Relaxed structures: Fm-3m Ag(111) on Pmn21 Cu2HgSiSe4(010)

14 cells of Ag(111) on 2 of Cu2HgSiSe4(010), with [2-31] along [100]; the film is strained by +4.8% and −0.6% in the plane and −1.4% along its normal. The learned potential PET-MAD placed the film on the substrate, for up to three pairs of terminations. DFT then relaxed up to 6 Å on each side of the interface, with the rest of the substrate held and the rest of the film rigid, and the same atoms of each slab alone.

The interface (Ag70Cu32Hg16Se64Si16), relaxed in r2SCAN+rVV10:
198
Lattice="0 8.0027 0 -13.1483 0 0 0 0 50.4" pbc="T T F"
Se -12.242 2.204 6.977
Se -5.668 2.204 6.977
Se -12.242 5.802 6.979
Se -5.668 5.802 6.979
Se -8.764 3.998 7.707
Se -2.19 3.998 7.707
Cu -10.086 5.92 7.847
Cu -3.512 5.92 7.847
Cu -10.088 2.074 7.851
Cu -3.514 2.074 7.851
Si -13.06 4.004 8.116
Si -6.486 4.004 8.116
Hg -13.021 0.005 8.271
Hg -6.447 0.005 8.271
Se -9.159 7.999 8.412
Se -2.585 7.999 8.412
Hg -9.858 3.996 10.242
Hg -3.284 3.996 10.242
Se -12.533 4.004 10.366
Se -5.959 4.004 10.366
Si -9.816 -0.001 10.598
Si -3.242 -0.001 10.598
Se -12.101 0 10.796
Se -5.526 0 10.796
Cu -13.142 2.009 11.543
Cu -6.567 2.009 11.543
Cu -13.142 5.994 11.543
Cu -6.567 5.994 11.543
Se -8.953 1.814 11.674
Se -2.379 1.814 11.674
Se -8.953 6.189 11.674
Se -2.379 6.189 11.674
Se -12.24 2.187 13.788
Se -5.666 2.187 13.788
Se -12.24 5.815 13.788
Se -5.666 5.815 13.788
Cu -9.854 1.993 13.919
Cu -3.28 1.993 13.919
Cu -9.854 6.01 13.919
Cu -3.28 6.01 13.919
Se -8.814 4.001 14.69
Se -2.239 4.001 14.69
Si -13.095 4.001 14.906
Si -6.521 4.001 14.906
Se -9.24 0 15.1
Hg -6.584 0 15.09
Se -2.666 0 15.1
Hg -0.01 0 15.09
Se -12.527 4.001 17.134
Hg -9.871 4.001 17.145
Se -5.953 4.001 17.134
Hg -3.297 4.001 17.145
Si -9.808 0 17.329
Si -3.234 0 17.329
Se -12.101 0 17.545
Se -5.527 0 17.545
Cu -13.142 2.009 18.315
Cu -6.567 2.009 18.315
Cu -13.142 5.994 18.315
Cu -6.567 5.994 18.315
Se -8.953 1.814 18.446
Se -2.379 1.814 18.446
Se -8.953 6.189 18.446
Se -2.379 6.189 18.446
Se -12.24 2.187 20.56
Se -5.666 2.187 20.56
Se -12.24 5.815 20.56
Se -5.666 5.815 20.56
Cu -9.854 1.993 20.691
Cu -3.28 1.993 20.691
Cu -9.854 6.01 20.691
Cu -3.28 6.01 20.691
Se -8.814 4.001 21.462
Se -2.239 4.001 21.462
Si -13.095 4.001 21.678
Si -6.521 4.001 21.678
Se -9.24 0 21.873
Hg -6.584 0 21.862
Se -2.666 0 21.873
Hg -0.01 0 21.862
Se -12.527 4.001 23.906
Hg -9.871 4.001 23.917
Se -5.953 4.001 23.906
Hg -3.297 4.001 23.917
Si -9.808 0 24.101
Si -3.234 0 24.101
Se -12.101 0 24.317
Se -5.527 0 24.317
Cu -13.142 2.009 25.087
Cu -6.567 2.009 25.087
Cu -13.142 5.994 25.087
Cu -6.567 5.994 25.087
Se -8.953 1.814 25.219
Se -2.379 1.814 25.219
Se -8.953 6.189 25.219
Se -2.379 6.189 25.219
Se -12.24 2.187 27.332
Se -5.666 2.187 27.332
Se -12.24 5.815 27.332
Se -5.666 5.815 27.332
Cu -9.866 1.985 27.446
Cu -3.291 2.015 27.442
Cu -3.291 6.006 27.443
Cu -9.864 5.998 27.45
Se -8.816 3.989 28.203
Se -2.211 4.01 28.173
Si -13.072 4.001 28.494
Si -6.523 4.001 28.453
Se -2.688 0.01 28.568
Hg -0.031 0.012 28.598
Se -9.199 7.997 28.56
Hg -6.527 0.001 28.698
Hg -3.329 3.885 30.566
Hg -9.948 4.26 30.603
Se -5.945 3.961 30.711
Si -9.771 0.03 30.772
Si -3.231 0.021 30.793
Se -12.549 3.975 30.783
Se -12.076 7.897 31.02
Se -5.525 0.037 31.172
Se -9.022 1.93 31.8
Se -2.421 6.135 31.801
Se -2.229 1.792 31.863
Se -8.783 6.283 31.901
Cu -12.868 1.864 32.075
Cu -6.56 2.062 32.094
Cu -6.242 5.894 32.099
Cu -13.125 6.013 32.095
Ag -10.92 2.223 34.089
Ag -6.178 3.96 34.091
Ag -4.33 6.192 34.12
Ag -12.731 7.954 34.139
Ag -5.235 1.119 34.209
Ag -3.385 3.376 34.22
Ag -11.793 5.077 34.193
Ag -2.416 0.516 34.299
Ag -8.021 1.653 34.318
Ag -0.501 2.9 34.312
Ag -8.99 4.477 34.281
Ag -1.431 5.658 34.327
Ag -9.941 7.34 34.255
Ag -7.07 6.833 34.353
Ag -9.675 1.02 36.512
Ag -12.465 1.581 36.505
Ag -2.147 2.199 36.548
Ag -4.969 2.747 36.519
Ag -10.603 3.857 36.508
Ag -3.089 5.026 36.516
Ag -5.881 5.573 36.529
Ag -11.549 6.749 36.519
Ag -4.033 7.865 36.505
Ag -6.84 0.479 36.575
Ag -7.772 3.343 36.551
Ag -0.26 4.487 36.592
Ag -8.726 6.18 36.563
Ag -1.204 7.36 36.552
Ag -11.263 0.407 38.842
Ag -0.932 0.979 38.842
Ag -3.75 1.55 38.842
Ag -6.567 2.122 38.842
Ag -9.385 2.694 38.842
Ag -12.202 3.265 38.842
Ag -1.871 3.837 38.842
Ag -4.689 4.409 38.842
Ag -7.506 4.98 38.842
Ag -10.324 5.552 38.842
Ag -13.141 6.123 38.842
Ag -2.811 6.695 38.842
Ag -5.628 7.267 38.842
Ag -8.445 7.838 38.842
Ag -2.529 0.36 41.143
Ag -5.347 0.932 41.143
Ag -8.164 1.504 41.143
Ag -10.982 2.075 41.143
Ag -0.651 2.647 41.143
Ag -3.469 3.219 41.143
Ag -6.286 3.79 41.143
Ag -9.104 4.362 41.143
Ag -11.921 4.933 41.143
Ag -1.59 5.505 41.143
Ag -4.408 6.077 41.143
Ag -7.225 6.648 41.143
Ag -10.043 7.22 41.143
Ag -12.86 7.792 41.143
Ag -6.943 0.311 43.454
Ag -9.761 0.883 43.454
Ag -12.578 1.454 43.454
Ag -2.247 2.026 43.454
Ag -5.065 2.598 43.454
Ag -7.882 3.169 43.454
Ag -10.7 3.741 43.454
Ag -0.369 4.312 43.454
Ag -3.187 4.884 43.454
Ag -6.004 5.456 43.454
Ag -8.821 6.027 43.454
Ag -11.639 6.599 43.454
Ag -1.308 7.171 43.454
Ag -4.126 7.742 43.454

The strained slab of Fm-3m Ag(111) alone (Ag70), relaxed in r2SCAN+rVV10:
70
Lattice="0 8.0027 0 -13.1483 0 0 0 0 22.4" pbc="T T F"
Ag -2.414 0.516 6.585
Ag -5.232 1.087 6.587
Ag -8.05 1.659 6.585
Ag -10.868 2.229 6.586
Ag -0.537 2.806 6.586
Ag -3.354 3.373 6.586
Ag -6.171 3.946 6.586
Ag -8.988 4.517 6.585
Ag -11.805 5.089 6.587
Ag -1.475 5.662 6.584
Ag -4.292 6.23 6.585
Ag -7.11 6.806 6.585
Ag -9.927 7.374 6.586
Ag -12.746 7.948 6.586
Ag -6.829 0.468 8.899
Ag -9.646 1.038 8.899
Ag -12.465 1.61 8.9
Ag -2.133 2.182 8.899
Ag -4.95 2.753 8.9
Ag -7.768 3.325 8.899
Ag -10.585 3.895 8.899
Ag -0.254 4.47 8.899
Ag -3.071 5.04 8.899
Ag -5.89 5.611 8.899
Ag -8.707 6.183 8.898
Ag -11.525 6.754 8.899
Ag -1.194 7.328 8.899
Ag -4.012 7.896 8.899
Ag -11.25 0.415 11.204
Ag -0.919 0.987 11.204
Ag -3.736 1.558 11.204
Ag -6.554 2.13 11.204
Ag -9.371 2.701 11.204
Ag -12.189 3.273 11.204
Ag -1.858 3.845 11.204
Ag -4.675 4.416 11.204
Ag -7.493 4.988 11.204
Ag -10.31 5.559 11.204
Ag -13.128 6.131 11.204
Ag -2.797 6.703 11.204
Ag -5.615 7.274 11.204
Ag -8.432 7.846 11.204
Ag -2.516 0.368 13.504
Ag -5.333 0.94 13.504
Ag -8.151 1.511 13.504
Ag -10.968 2.083 13.504
Ag -0.638 2.655 13.504
Ag -3.455 3.226 13.504
Ag -6.273 3.798 13.504
Ag -9.09 4.369 13.504
Ag -11.908 4.941 13.504
Ag -1.577 5.513 13.504
Ag -4.394 6.084 13.504
Ag -7.212 6.656 13.504
Ag -10.029 7.228 13.504
Ag -12.847 7.799 13.504
Ag -6.93 0.319 15.816
Ag -9.747 0.89 15.816
Ag -12.565 1.462 15.816
Ag -2.234 2.034 15.816
Ag -5.051 2.605 15.816
Ag -7.869 3.177 15.816
Ag -10.686 3.749 15.816
Ag -0.356 4.32 15.816
Ag -3.173 4.892 15.816
Ag -5.99 5.463 15.816
Ag -8.808 6.035 15.816
Ag -11.626 6.607 15.816
Ag -1.295 7.178 15.816
Ag -4.112 7.75 15.816
